Relaxed surfaces of BaBi2Ti12Tc10 (P4/mmm)

Miller indices refer to the conventional cell with roughly a = 4.4 Å, c = 22.7 Å. A slab's termination, or an adsorbate's site, needn't be the most stable one. Unless it was free, the lattice is the bulk crystal's, which may come from another functional.

A (001) slab with Bi4Tc6Ti8 beyond the crystal's formula (BaBi6Tc16Ti20), relaxed in r2SCAN:
43
Lattice="4.417 0 0 0 4.417 0 0 0 50.8729" pbc="T T F"
Bi 0 0 7.44
Bi 2.208 2.208 7.437
Ti 2.208 0 9.639
Ti 0 2.208 9.639
Tc 0 0 10.971
Tc 2.208 2.208 10.973
Ti 2.208 0 12.588
Ti 0 2.208 12.588
Tc 0 0 14.079
Tc 2.208 2.208 14.082
Ti 2.208 0 15.632
Ti 0 2.208 15.632
Tc 0 0 17.172
Tc 2.208 2.208 17.186
Ti 2.208 0 18.676
Ti 0 2.208 18.676
Tc 0 0 20.299
Tc 2.208 2.208 20.291
Ti 2.208 0 21.646
Ti 0 2.208 21.646
Bi 2.208 2.208 23.555
Ba 0 0 25.436
Bi 2.208 2.208 27.318
Ti 2.208 0 29.227
Ti 0 2.208 29.227
Tc 0 0 30.573
Tc 2.208 2.208 30.582
Ti 2.208 0 32.197
Ti 0 2.208 32.197
Tc 0 0 33.701
Tc 2.208 2.208 33.687
Ti 2.208 0 35.241
Ti 0 2.208 35.241
Tc 0 0 36.794
Tc 2.208 2.208 36.79
Ti 2.208 0 38.285
Ti 0 2.208 38.285
Tc 0 0 39.901
Tc 2.208 2.208 39.9
Ti 2.208 0 41.234
Ti 0 2.208 41.234
Bi 0 0 43.433
Bi 2.208 2.208 43.436

A (001) slab with Bi4Tc2Ti4 beyond the crystal's formula (BaBi6Tc12Ti16), relaxed in r2SCAN:
35
Lattice="4.417 0 0 0 4.417 0 0 0 44.6618" pbc="T T F"
Bi 0 0 7.399
Bi 2.208 2.208 7.398
Ti 2.208 0 9.604
Ti 0 2.208 9.604
Tc 0 0 10.939
Tc 2.208 2.208 10.941
Ti 2.208 0 12.55
Ti 0 2.208 12.55
Tc 0 0 14.048
Tc 2.208 2.208 14.066
Ti 2.208 0 15.572
Ti 0 2.208 15.572
Tc 0 0 17.185
Tc 2.208 2.208 17.183
Ti 2.208 0 18.538
Ti 0 2.208 18.538
Bi 2.208 2.208 20.442
Ba 0 0 22.331
Bi 2.208 2.208 24.22
Ti 2.208 0 26.124
Ti 0 2.208 26.124
Tc 0 0 27.477
Tc 2.208 2.208 27.479
Ti 2.208 0 29.089
Ti 0 2.208 29.089
Tc 0 0 30.613
Tc 2.208 2.208 30.596
Ti 2.208 0 32.112
Ti 0 2.208 32.112
Tc 0 0 33.723
Tc 2.208 2.208 33.721
Ti 2.208 0 35.058
Ti 0 2.208 35.058
Bi 0 0 37.263
Bi 2.208 2.208 37.263

A (001) slab with Bi2Tc10Ti12 beyond the crystal's formula (BaBi4Tc20Ti24), relaxed in r2SCAN:
49
Lattice="4.417 0 0 0 4.417 0 0 0 57.3911" pbc="T T F"
Bi 2.208 2.208 7.974
Ti 2.208 0 9.777
Ti 0 2.208 9.777
Tc 0 0 11.179
Tc 2.208 2.208 11.17
Ti 2.208 0 12.763
Ti 0 2.208 12.763
Tc 0 0 14.283
Tc 2.208 2.208 14.272
Ti 2.208 0 15.819
Ti 0 2.208 15.819
Tc 0 0 17.35
Tc 2.208 2.208 17.36
Ti 2.208 0 18.889
Ti 0 2.208 18.889
Tc 0 0 20.427
Tc 2.208 2.208 20.443
Ti 2.208 0 21.932
Ti 0 2.208 21.932
Tc 2.208 2.208 23.543
Tc 0 0 23.552
Ti 2.208 0 24.9
Ti 0 2.208 24.9
Bi 2.208 2.208 26.812
Ba 0 0 28.696
Bi 2.208 2.208 30.58
Ti 2.208 0 32.491
Ti 0 2.208 32.491
Tc 0 0 33.839
Tc 2.208 2.208 33.848
Ti 2.208 0 35.459
Ti 0 2.208 35.459
Tc 2.208 2.208 36.948
Tc 0 0 36.964
Ti 2.208 0 38.502
Ti 0 2.208 38.502
Tc 0 0 40.042
Tc 2.208 2.208 40.031
Ti 2.208 0 41.573
Ti 0 2.208 41.573
Tc 0 0 43.108
Tc 2.208 2.208 43.119
Ti 2.208 0 44.628
Ti 0 2.208 44.628
Tc 0 0 46.212
Tc 2.208 2.208 46.221
Ti 2.208 0 47.614
Ti 0 2.208 47.614
Bi 2.208 2.208 49.418

A (001) slab with Ba beyond the crystal's formula (Ba2Bi2Tc10Ti12), relaxed in r2SCAN:
26
Lattice="4.417 0 0 0 4.417 0 0 0 38.482" pbc="T T F"
Ba 0 0 8.28
Bi 2.208 2.208 9.679
Ti 2.208 0 11.695
Ti 0 2.208 11.695
Tc 0 0 13.033
Tc 2.208 2.208 13.054
Ti 2.208 0 14.659
Ti 0 2.208 14.659
Tc 0 0 16.163
Tc 2.208 2.208 16.151
Ti 2.208 0 17.706
Ti 0 2.208 17.706
Tc 0 0 19.241
Tc 2.208 2.208 19.241
Ti 2.208 0 20.776
Ti 0 2.208 20.776
Tc 0 0 22.319
Tc 2.208 2.208 22.331
Ti 2.208 0 23.823
Ti 0 2.208 23.823
Tc 0 0 25.449
Tc 2.208 2.208 25.428
Ti 2.208 0 26.787
Ti 0 2.208 26.787
Bi 2.208 2.208 28.803
Ba 0 0 30.202
